Relaxed structures: P63/mmc Be(10-10) on P-4m2 Si3Ge(112) [diamond structure (110)]

11 cells of Be(10-10) on 2 of Si3Ge(112), with [4-84-3] along [20-1]; the film is strained by −0.1% and −4.5% in the plane and +0.6% along its normal. The learned potential PET-MAD placed the film on the substrate, for up to three pairs of terminations. DFT then relaxed up to 6 Å on each side of the interface, with the rest of the substrate held and the rest of the film rigid, and the same atoms of each slab alone.

The interface (Be132Ge24H8Si72), relaxed in r2SCAN+rVV10:
236
Lattice="5.4703 7.7543 0 -5.4703 7.7543 0 0 0 48" pbc="T T F"
H -1.846 5.804 6.637
H 3.625 5.804 6.637
H 0.528 3.796 6.653
H -4.986 7.722 6.68
H 0.485 7.722 6.68
H -1.89 9.593 6.667
H 3.58 9.593 6.667
H 0.528 11.55 6.653
Si 1.407 3.798 7.86
Ge -2.754 5.775 7.877
Ge 2.717 5.775 7.877
Si -4.117 7.719 7.896
Si 1.353 7.719 7.896
Si -2.747 9.62 7.894
Si 2.723 9.62 7.894
Si 1.407 11.552 7.86
Ge 0.006 3.818 9.789
Si -1.374 5.774 9.816
Si -0.004 7.686 9.808
Si -1.356 9.607 9.781
Si 4.115 9.607 9.781
Ge 0.006 11.573 9.789
Si -1.374 13.529 9.816
Si -0.004 15.441 9.808
Si -2.733 5.747 11.737
Si 2.737 5.747 11.737
Si -4.096 7.663 11.713
Si 1.374 7.663 11.713
Ge -2.736 9.629 11.732
Ge 2.735 9.629 11.732
Si 1.366 3.836 11.755
Si 1.366 11.59 11.755
Si -1.368 5.724 13.65
Si -1.368 13.478 13.65
Si 0 3.805 13.669
Ge 0 7.682 13.669
Si -1.368 9.64 13.688
Si 4.103 9.64 13.688
Si 0 11.559 13.669
Ge 0 15.436 13.669
Si 1.368 3.794 15.588
Ge -2.735 5.752 15.608
Ge 2.735 5.752 15.608
Si -4.103 7.71 15.627
Si 1.368 7.71 15.627
Si -2.735 9.629 15.608
Si 2.735 9.629 15.608
Si 1.368 11.549 15.588
Ge 0 3.823 17.546
Si 0 7.7 17.546
Si -1.368 9.619 17.527
Si 4.103 9.619 17.527
Ge 0 11.577 17.546
Si 0 15.454 17.546
Si -1.368 5.781 17.566
Si -1.368 13.535 17.566
Si 1.368 3.851 19.504
Si -2.735 5.77 19.485
Si 2.735 5.77 19.485
Si -4.103 7.69 19.465
Si 1.368 7.69 19.465
Ge -2.735 9.648 19.485
Ge 2.735 9.648 19.485
Si 1.368 11.605 19.504
Si 0 3.841 21.423
Si -1.368 5.76 21.404
Ge 0 7.718 21.423
Si -1.368 9.676 21.443
Si 4.103 9.676 21.443
Si 0 11.595 21.423
Si -1.368 13.514 21.404
Ge 0 15.472 21.423
Si 1.368 3.831 23.343
Si 1.368 11.585 23.343
Ge -2.735 5.788 23.362
Ge 2.735 5.788 23.362
Si -4.103 7.746 23.381
Si 1.368 7.746 23.381
Si -2.735 9.666 23.362
Si 2.735 9.666 23.362
Ge -0.012 3.831 25.322
Si -1.347 5.794 25.344
Si -0.01 7.732 25.285
Si 4.097 9.63 25.275
Si -1.359 9.66 25.268
Ge 0.019 11.603 25.298
Si -1.385 13.541 25.318
Si -0.024 15.458 25.264
Si -4.019 7.659 27.077
Si 2.696 5.795 27.227
Si 1.348 7.71 27.191
Ge 2.754 9.641 27.243
Ge -2.793 9.697 27.173
Si 1.32 3.898 27.316
Si -2.704 5.737 27.276
Si 1.386 11.594 27.258
Ge -0.163 7.914 29.011
Ge -5.277 7.497 29.066
Si 4.268 9.417 29.07
Si -0.029 11.638 29.114
Si -1.423 13.483 29.123
Si -1.544 9.845 29.209
Si 0.387 3.36 29.473
Si -1.843 6.252 29.473
Be -3.706 7.537 30.825
Be -3.25 9.798 30.819
Be 2.753 4.15 30.947
Be -0.745 4.785 30.921
Be -1.307 2.671 31.047
Be -0.172 6.891 31.038
Be 3.692 8.361 31.017
Be 0.288 8.994 31.004
Be 1.226 13.17 30.963
Be 3.187 6.203 31.073
Be 0.794 11.134 31.086
Be -1.254 10.455 31.646
Be 0.233 1.264 31.691
Be 0.76 3.404 31.69
Be -2.249 6.167 31.68
Be 1.758 7.62 31.73
Be -1.731 8.313 31.669
Be 2.223 9.716 31.745
Be -0.743 12.544 31.728
Be -0.243 14.633 31.658
Be -2.746 4.058 31.755
Be 1.261 5.515 31.755
Be -3.982 6.566 32.901
Be 3.495 7.263 32.949
Be -3.483 8.665 32.89
Be 0.486 10.069 32.947
Be -2.979 10.765 32.899
Be -1.014 3.749 32.959
Be 2.992 5.148 32.966
Be -0.475 5.824 32.955
Be 0.011 7.947 32.964
Be 3.961 9.383 32.977
Be 0.993 12.186 32.972
Be 0.01 0.213 33.643
Be -1.987 7.264 33.644
Be -1.504 9.361 33.636
Be 0.496 2.311 33.65
Be 1.009 4.437 33.667
Be -2.499 5.14 33.669
Be 1.502 6.547 33.692
Be 1.989 8.665 33.692
Be 2.477 10.783 33.697
Be -0.998 11.481 33.672
Be -0.493 13.605 33.672
Be -0.746 4.788 34.943
Be -3.729 7.603 34.932
Be -3.231 9.728 34.933
Be -1.243 2.673 34.956
Be 2.737 4.083 34.957
Be 3.235 6.193 34.961
Be -0.25 6.904 34.952
Be 3.736 8.312 34.954
Be 0.24 9.02 34.95
Be 0.744 11.137 34.963
Be 1.243 13.247 34.957
Be 0.249 1.264 35.648
Be 0.746 3.378 35.648
Be -2.735 4.083 35.648
Be 1.243 5.493 35.648
Be -2.238 6.198 35.648
Be 1.741 7.608 35.648
Be -1.74 8.313 35.648
Be 2.238 9.723 35.648
Be -1.243 10.428 35.648
Be -0.746 12.543 35.648
Be -0.249 14.658 35.648
Be -0.994 3.73 36.921
Be 2.984 5.14 36.921
Be -0.497 5.845 36.921
Be -3.978 6.55 36.921
Be 3.481 7.255 36.921
Be 0 7.96 36.921
Be -3.481 8.665 36.921
Be 3.979 9.37 36.921
Be 0.497 10.075 36.921
Be -2.984 10.78 36.921
Be 0.995 12.19 36.921
Be 0 0.207 37.589
Be 0.498 2.322 37.589
Be 0.995 4.436 37.589
Be -2.486 5.141 37.589
Be 1.492 6.551 37.589
Be -1.989 7.256 37.589
Be 1.989 8.666 37.589
Be -1.492 9.371 37.589
Be 2.487 10.781 37.589
Be -0.994 11.486 37.589
Be -0.497 13.601 37.589
Be -1.244 2.674 38.88
Be 2.734 4.084 38.88
Be -0.747 4.789 38.88
Be 3.231 6.199 38.88
Be -0.25 6.904 38.88
Be -3.731 7.609 38.88
Be 3.729 8.314 38.88
Be 0.248 9.019 38.88
Be -3.233 9.724 38.88
Be 0.745 11.133 38.88
Be 1.242 13.248 38.88
Be 0.249 1.269 39.528
Be 0.747 3.384 39.528
Be -2.735 4.089 39.528
Be 1.244 5.499 39.528
Be -2.237 6.204 39.528
Be 1.741 7.614 39.528
Be -1.74 8.319 39.528
Be 2.238 9.729 39.528
Be -1.243 10.434 39.528
Be -0.745 12.548 39.528
Be -0.248 14.663 39.528
Be -0.994 3.737 40.856
Be 2.984 5.146 40.856
Be -0.497 5.851 40.856
Be -3.978 6.556 40.856
Be 3.481 7.261 40.856
Be 0 7.966 40.856
Be -3.481 8.671 40.856
Be 3.979 9.376 40.856
Be 0.498 10.081 40.856
Be -2.984 10.786 40.856
Be 0.995 12.196 40.856
Be 0.001 0.213 41.441
Be 0.499 2.328 41.441
Be 0.996 4.443 41.441
Be -2.485 5.148 41.441
Be 1.493 6.558 41.441
Be -1.988 7.263 41.441
Be 1.991 8.673 41.441
Be -1.49 9.378 41.441
Be 2.488 10.787 41.441
Be -0.993 11.492 41.441
Be -0.496 13.607 41.441

The strained slab of P63/mmc Be(10-10) alone (Be132), relaxed in r2SCAN+rVV10:
132
Lattice="5.4703 7.7543 0 -5.4703 7.7543 0 0 0 24" pbc="T T F"
Be -1.24 2.661 6.834
Be 2.739 4.071 6.834
Be -0.742 4.776 6.834
Be 3.236 6.186 6.834
Be -0.245 6.891 6.834
Be -3.726 7.595 6.834
Be 3.734 8.3 6.834
Be 0.252 9.005 6.834
Be -3.229 9.71 6.834
Be 0.75 11.12 6.834
Be 1.247 13.235 6.834
Be 0.252 1.251 7.383
Be 0.75 3.366 7.383
Be -2.731 4.071 7.383
Be 1.247 5.481 7.383
Be -2.234 6.186 7.383
Be 1.744 7.596 7.383
Be -1.737 8.3 7.383
Be 2.242 9.71 7.383
Be -1.24 10.415 7.383
Be -0.742 12.53 7.383
Be -0.245 14.645 7.383
Be -0.991 3.719 8.732
Be 2.987 5.128 8.732
Be -0.494 5.833 8.732
Be -3.975 6.538 8.732
Be 3.485 7.243 8.732
Be 0.004 7.948 8.732
Be -3.477 8.653 8.732
Be 3.982 9.358 8.732
Be 0.501 10.063 8.732
Be -2.98 10.768 8.732
Be 0.998 12.178 8.732
Be 0.004 0.194 9.363
Be 0.501 2.309 9.363
Be 0.998 4.424 9.363
Be -2.483 5.128 9.363
Be 1.496 6.538 9.363
Be -1.986 7.243 9.363
Be 1.993 8.653 9.363
Be -1.488 9.358 9.363
Be 2.49 10.768 9.363
Be -0.991 11.473 9.363
Be -0.494 13.588 9.363
Be -1.24 2.662 10.681
Be 2.739 4.072 10.681
Be -0.742 4.776 10.681
Be 3.236 6.186 10.681
Be -0.245 6.891 10.681
Be -3.726 7.596 10.681
Be 3.733 8.301 10.681
Be 0.252 9.006 10.681
Be -3.229 9.711 10.681
Be 0.75 11.121 10.681
Be 1.247 13.236 10.681
Be 0.252 1.252 11.363
Be 0.75 3.367 11.363
Be -2.732 4.071 11.363
Be 1.247 5.481 11.363
Be -2.234 6.186 11.363
Be 1.744 7.596 11.363
Be -1.737 8.301 11.363
Be 2.241 9.711 11.363
Be -1.24 10.416 11.363
Be -0.742 12.531 11.363
Be -0.245 14.646 11.363
Be -0.991 3.718 12.635
Be 2.987 5.128 12.635
Be -0.494 5.833 12.635
Be -3.975 6.538 12.635
Be 3.485 7.243 12.635
Be 0.004 7.948 12.635
Be -3.477 8.653 12.635
Be 3.982 9.358 12.635
Be 0.501 10.063 12.635
Be -2.98 10.768 12.635
Be 0.998 12.178 12.635
Be 0.004 0.195 13.303
Be 0.501 2.31 13.303
Be 0.998 4.425 13.303
Be -2.483 5.129 13.303
Be 1.496 6.539 13.303
Be -1.985 7.244 13.303
Be 1.993 8.654 13.303
Be -1.488 9.359 13.303
Be 2.49 10.769 13.303
Be -0.991 11.474 13.303
Be -0.494 13.589 13.303
Be -1.241 2.662 14.594
Be 2.738 4.072 14.594
Be -0.743 4.777 14.594
Be 3.235 6.187 14.594
Be -0.246 6.892 14.594
Be -3.727 7.597 14.594
Be 3.732 8.302 14.594
Be 0.251 9.007 14.594
Be -3.23 9.712 14.594
Be 0.748 11.122 14.594
Be 1.246 13.236 14.594
Be 0.253 1.257 15.242
Be 0.75 3.372 15.242
Be -2.731 4.077 15.242
Be 1.247 5.487 15.242
Be -2.234 6.192 15.242
Be 1.745 7.602 15.242
Be -1.736 8.307 15.242
Be 2.242 9.717 15.242
Be -1.239 10.422 15.242
Be -0.742 12.536 15.242
Be -0.245 14.651 15.242
Be -0.991 3.725 16.571
Be 2.988 5.135 16.571
Be -0.494 5.84 16.571
Be -3.975 6.544 16.571
Be 3.485 7.249 16.571
Be 0.004 7.954 16.571
Be -3.477 8.659 16.571
Be 3.982 9.364 16.571
Be 0.501 10.069 16.571
Be -2.98 10.774 16.571
Be 0.998 12.184 16.571
Be 0.005 0.202 17.156
Be 0.502 2.316 17.156
Be 1 4.431 17.156
Be -2.482 5.136 17.156
Be 1.497 6.546 17.156
Be -1.984 7.251 17.156
Be 1.994 8.661 17.156
Be -1.487 9.366 17.156
Be 2.491 10.776 17.156
Be -0.99 11.481 17.156
Be -0.492 13.595 17.156
